Relaxed surfaces of Ni2BiS (Pmma)

Miller indices refer to the conventional cell with roughly a = 5.5 Å, b = 4.0 Å, c = 6.8 Å. A slab's termination, or an adsorbate's site, needn't be the most stable one. Unless it was free, the lattice is the bulk crystal's, which may come from another functional.

A (010) slab (8 Bi, 16 Ni and 8 S atoms), relaxed in RPBE with the first 16 atoms held:
32
Lattice="5.4424 0 0 0 13.5781 0 0 0 20.3923" pbc="T T F"
Ni 0 0 9.207
Ni 2.721 0 9.207
S 1.361 1.817 9.207
S 4.082 4.972 9.207
Ni 0 6.789 9.207
Ni 2.721 6.789 9.207
S 1.361 8.606 9.207
S 4.082 11.761 9.207
Ni 1.361 0.868 11.185
Bi 4.082 1.747 11.185
Bi 1.361 5.042 11.185
Ni 4.082 5.921 11.185
Ni 1.361 7.657 11.185
Bi 4.082 8.536 11.185
Bi 1.361 11.831 11.185
Ni 4.082 12.71 11.185
Bi 5.084 2.287 5.955
Bi 2.356 4.454 5.96
Bi 4.054 7.22 6.799
Bi 1.339 13.107 6.806
Ni 4.094 0.231 7.176
Ni 2.277 2.02 7.224
Ni 4.983 4.723 7.224
Ni 1.365 6.509 7.179
Ni 0 0.022 13.109
Ni 2.736 0.031 13.104
Ni 0.015 6.758 13.104
Ni 2.72 6.767 13.109
S 1.361 1.682 13.26
S 4.082 5.107 13.26
S 1.36 8.426 13.283
S 4.081 11.941 13.283

A (010) slab (8 Bi, 16 Ni and 8 S atoms), relaxed in RPBE with the first 16 atoms held:
32
Lattice="5.4424 0 0 0 13.5781 0 0 0 20.3923" pbc="T T F"
Bi 5.084 2.287 4.705
Bi 2.356 4.454 4.71
Bi 4.054 7.22 5.549
Bi 1.339 13.107 5.556
Ni 4.094 0.231 5.926
Ni 1.365 6.509 5.929
Ni 2.277 2.02 5.974
Ni 4.983 4.723 5.974
Ni 0 0 7.957
Ni 2.721 0 7.957
S 1.361 1.817 7.957
S 4.082 4.972 7.957
Ni 0 6.789 7.957
Ni 2.721 6.789 7.957
S 1.361 8.606 7.957
S 4.082 11.761 7.957
Ni 1.42 1.113 9.991
Ni 4.143 5.674 9.993
Ni 1.37 7.966 10.012
Bi 4.102 8.408 10.012
Bi 1.378 11.958 10.016
Ni 4.088 12.406 10.011
Bi 4.122 1.591 10.071
Bi 1.402 5.199 10.07
Ni 0.034 6.803 11.877
Ni 2.752 6.802 11.873
Ni 0.03 13.567 11.874
Ni 2.753 13.566 11.877
S 1.393 1.645 12.138
S 4.115 5.147 12.14
S 1.389 8.453 12.17
S 4.109 11.915 12.168

A (010) slab (8 Bi, 16 Ni and 8 S atoms), relaxed in RPBE with the first 16 atoms held:
32
Lattice="5.4424 0 0 0 13.5781 0 0 0 20.3923" pbc="T T F"
S 1.361 1.682 5.883
S 4.082 5.107 5.883
S 1.36 8.426 5.859
S 4.081 11.941 5.859
Ni 0 0.022 6.033
Ni 2.736 0.031 6.038
Ni 0.015 6.758 6.038
Ni 2.72 6.767 6.033
Ni 1.361 0.868 7.957
Bi 4.082 1.747 7.957
Bi 1.361 5.042 7.957
Ni 4.082 5.921 7.957
Ni 1.361 7.657 7.957
Bi 4.082 8.536 7.957
Bi 1.361 11.831 7.957
Ni 4.082 12.71 7.957
Ni 0.069 0.08 9.922
Ni 2.648 0.071 9.908
S 1.358 1.881 9.923
S 4.08 4.907 9.922
Ni 2.789 6.706 9.922
Ni 5.368 6.717 9.908
S 1.364 8.307 10.216
S 4.086 12.058 10.215
Ni 4.065 0.164 11.899
Ni 2.291 2.051 11.923
Ni 5.006 4.733 11.925
Ni 1.341 6.62 11.898
Bi 4.032 7.169 12.408
Bi 1.314 13.195 12.407
Bi 4.935 2.286 13.18
Bi 2.212 4.498 13.178

A (010) slab with CO added as an adsorbate (8 Bi, 1 C, 16 Ni, 1 O and 8 S atoms), relaxed in RPBE with the first 16 atoms held:
34
Lattice="5.4424 0 0 0 13.5781 0 0 0 20.3923" pbc="T T F"
S 1.361 1.682 5.883
S 4.082 5.107 5.883
S 1.36 8.426 5.859
S 4.081 11.941 5.859
Ni 0 0.022 6.033
Ni 2.736 0.031 6.038
Ni 0.015 6.758 6.038
Ni 2.72 6.767 6.033
Ni 1.361 0.868 7.957
Bi 4.082 1.747 7.957
Bi 1.361 5.042 7.957
Ni 4.082 5.921 7.957
Ni 1.361 7.657 7.957
Bi 4.082 8.536 7.957
Bi 1.361 11.831 7.957
Ni 4.082 12.71 7.957
Ni 2.586 0.041 9.878
Ni 0.017 0.132 9.92
S 1.35 1.888 9.938
S 4.12 4.867 9.911
Ni 5.429 6.706 9.912
Ni 2.748 6.606 10.01
S 1.415 8.333 10.131
S 4.06 12.124 10.276
Ni 0.243 4.581 11.464
Ni 3.937 0.468 11.835
Ni 2.011 2.502 11.936
Ni 1.352 7.159 12.116
Bi 1.229 13.561 12.421
Bi 4.12 6.59 12.451
Bi 4.528 2.695 13.131
C 1.394 8.283 13.478
Bi 1.794 4.646 13.594
O 1.414 9.049 14.352

A (010) slab with CO added as an adsorbate (8 Bi, 1 C, 16 Ni, 1 O and 8 S atoms), relaxed in RPBE with the first 16 atoms held:
34
Lattice="5.4424 0 0 0 13.5781 0 0 0 20.3923" pbc="T T F"
S 1.361 1.682 5.883
S 4.082 5.107 5.883
S 1.36 8.426 5.859
S 4.081 11.941 5.859
Ni 0 0.022 6.033
Ni 2.736 0.031 6.038
Ni 0.015 6.758 6.038
Ni 2.72 6.767 6.033
Ni 1.361 0.868 7.957
Bi 4.082 1.747 7.957
Bi 1.361 5.042 7.957
Ni 4.082 5.921 7.957
Ni 1.361 7.657 7.957
Bi 4.082 8.536 7.957
Bi 1.361 11.831 7.957
Ni 4.082 12.71 7.957
Ni 2.666 0.012 9.899
S 1.391 1.854 9.934
S 4.135 4.935 9.935
Ni 0.079 0.054 9.964
Ni 0.039 6.682 9.973
Ni 2.721 6.674 10.018
S 1.351 8.425 10.042
S 4.107 11.977 10.137
Ni 2.116 1.521 11.964
Ni 4.03 13.421 11.952
Ni 1.067 5.571 12.116
Ni 4.049 5.584 12.053
Bi 1.283 12.574 12.286
Bi 2.556 7.631 12.519
Bi 2.579 3.678 13.384
Bi 5.195 1.56 13.488
C 5.223 5.759 13.496
O 5.27 5.956 14.67

A (010) slab with CO added as an adsorbate (8 Bi, 1 C, 16 Ni, 1 O and 8 S atoms), relaxed in RPBE with the first 16 atoms held:
34
Lattice="5.4424 0 0 0 13.5781 0 0 0 20.3923" pbc="T T F"
S 1.361 1.682 5.883
S 4.082 5.107 5.883
S 1.36 8.426 5.859
S 4.081 11.941 5.859
Ni 0 0.022 6.033
Ni 2.736 0.031 6.038
Ni 0.015 6.758 6.038
Ni 2.72 6.767 6.033
Ni 1.361 0.868 7.957
Bi 4.082 1.747 7.957
Bi 1.361 5.042 7.957
Ni 4.082 5.921 7.957
Ni 1.361 7.657 7.957
Bi 4.082 8.536 7.957
Bi 1.361 11.831 7.957
Ni 4.082 12.71 7.957
Ni 0.046 0.049 9.943
Ni 2.651 0.016 9.891
S 1.326 1.858 9.945
Ni 2.731 6.778 9.973
Ni 5.442 6.777 9.982
S 1.368 8.528 10.001
S 4.081 5.066 10.06
S 4.088 11.959 10.112
Ni 2.613 1.858 11.725
Ni 4.032 13.299 11.92
Ni 2.802 4.869 11.994
Ni 5.314 4.96 12.017
Bi 1.387 7.049 12.375
Bi 1.263 13.256 12.505
C 4.045 5.201 13.386
Bi 1.329 3.252 13.58
Bi 4.152 1.384 13.903
O 4.032 5.528 14.532

A (010) slab (8 Bi, 16 Ni and 8 S atoms), relaxed in RPBE with the first 16 atoms held:
32
Lattice="5.4424 0 0 0 13.5781 0 0 0 20.3923" pbc="T T F"
S 1.361 1.682 5.883
S 4.082 5.107 5.883
S 1.36 8.426 5.859
S 4.081 11.941 5.859
Ni 0 0.022 6.033
Ni 2.736 0.031 6.038
Ni 0.015 6.758 6.038
Ni 2.72 6.767 6.033
Ni 1.361 0.868 7.957
Bi 4.082 1.747 7.957
Bi 1.361 5.042 7.957
Ni 4.082 5.921 7.957
Ni 1.361 7.657 7.957
Bi 4.082 8.536 7.957
Bi 1.361 11.831 7.957
Ni 4.082 12.71 7.957
Ni 2.578 0.036 9.88
Ni 0.003 0.139 9.925
S 1.343 1.884 9.944
S 4.086 4.856 9.909
Ni 2.833 6.695 9.933
Ni 5.416 6.679 9.901
S 1.398 8.288 10.209
S 4.054 12.111 10.259
Ni 0.041 4.611 11.608
Ni 3.915 0.445 11.843
Ni 1.989 2.512 11.946
Ni 1.422 6.71 11.909
Bi 1.206 13.564 12.421
Bi 4.122 6.844 12.473
Bi 4.51 2.631 13.184
Bi 1.845 4.673 13.599
